Relaxed structures from a DFT study of a free-standing (210) film of 3 cation layers cut from antipolar orthorhombic (Pbca) ZrO2; indexed on a 10.1 × 5.3 × 5.1 Å cell, bare

They can include metastable forms, forms that only their symmetry keeps from distorting, and reference structures, such as a clean host or a free molecule. Many lattices were held, and may come from another functional. Learned potentials proposed many of the starting structures, and made any amorphous part.

A film (24 O and 12 Zr atoms), relaxed in r2SCAN+rVV10:
36
Lattice="5.0853 0 0 0 14.5656 0 0 0 19.1" pbc="T T F"
O 3.555 9.806 7.006
O 4.175 2.368 7.356
O 3.092 5.959 7.392
Zr 2.881 7.971 7.65
Zr 3.705 0.489 8.008
Zr 3.791 11.521 8.037
O 4.984 13.185 8.03
Zr 3.96 4.251 8.142
O 1.106 8.53 8.178
O 2.52 13.113 8.276
O 1.952 1.221 8.48
O 0.415 5.398 8.511
O 2.514 10.884 9.541
O 3.256 8.087 9.587
O 5.04 10.969 9.608
O 4.527 0.745 9.782
O 2.598 3.789 9.764
O 5.06 3.474 9.924
Zr 1.23 12.755 9.892
Zr 1.213 9.222 10.135
Zr 1.306 1.894 10.241
Zr 1.227 5.322 10.36
O 0.626 7.274 10.707
O 1.937 14.484 10.796
Zr 3.649 11.055 11.319
O 4.52 12.984 11.299
O 3.083 5.744 11.427
Zr 3.814 7.68 11.425
Zr 3.793 0.32 11.587
Zr 3.912 3.676 11.558
O 4.943 9.455 11.713
O 1.952 11.971 11.674
O 2.594 2.117 11.829
O 2.511 9.195 11.77
O 5.036 1.823 12.026
O 0.436 4.742 12.094

A film (24 O and 12 Zr atoms), relaxed in r2SCAN+rVV10:
36
Lattice="5.0853 0 0 0 14.5656 0 0 0 18.7" pbc="T T F"
O 4.026 2.283 7.004
O 3.603 9.566 7.005
Zr 3.638 0.413 7.784
Zr 3.993 7.696 7.785
Zr 3.852 4.122 7.895
O 2.669 5.801 7.88
Zr 3.778 11.405 7.894
O 4.959 13.084 7.875
O 0.043 5.745 8.055
O 2.501 13.027 8.056
O 1.91 1.151 8.267
O 0.635 8.434 8.266
O 0.044 3.566 9.399
O 2.503 10.849 9.4
O 4.521 0.766 9.514
O 2.609 3.689 9.495
O 3.11 8.049 9.515
O 5.022 10.972 9.494
Zr 1.335 5.478 9.697
Zr 1.211 12.76 9.699
Zr 1.34 1.941 10.041
Zr 1.207 9.224 10.04
O 0.593 7.222 10.592
O 1.953 14.505 10.593
O 3.13 5.727 11.131
O 4.502 13.01 11.132
Zr 3.992 3.787 11.188
Zr 3.64 11.069 11.188
Zr 3.823 0.378 11.336
Zr 3.809 7.66 11.336
O 0.618 4.684 11.492
O 1.929 11.967 11.493
O 2.687 2.167 11.583
O 4.946 9.45 11.583
O 0.022 1.9 11.696
O 2.525 9.183 11.696

A film (24 O and 12 Zr atoms), relaxed in r2SCAN+rVV10:
36
Lattice="5.0853 0 0 0 14.5656 0 0 0 18.9" pbc="T T F"
O 3.478 9.875 6.983
O 4.464 13.281 7.068
O 4.144 2.386 7.207
O 3.103 5.986 7.232
Zr 2.882 7.988 7.514
Zr 3.662 0.487 7.801
Zr 3.734 11.634 7.923
Zr 3.965 4.257 7.969
O 1.1 8.536 8.056
O 1.903 1.197 8.339
O 0.424 5.403 8.35
O 2.449 13.099 8.571
O 3.247 8.053 9.462
O 5.062 11.142 9.483
O 4.563 0.563 9.612
O 2.627 3.794 9.583
O 2.546 10.829 9.627
O 0.001 3.443 9.744
Zr 1.283 9.18 9.994
Zr 1.312 1.859 10.093
Zr 1.252 5.295 10.178
Zr 1.329 12.66 10.248
O 0.661 7.243 10.555
O 1.929 14.51 10.861
O 3.094 5.724 11.278
Zr 3.865 7.613 11.287
Zr 3.729 10.963 11.288
Zr 3.933 3.681 11.377
O 4.576 12.941 11.409
Zr 3.846 0.322 11.461
O 5.035 9.425 11.558
O 2.635 2.141 11.656
O 2.588 9.115 11.699
O 5.06 1.842 11.86
O 0.454 4.75 11.917
O 2.094 11.93 11.9
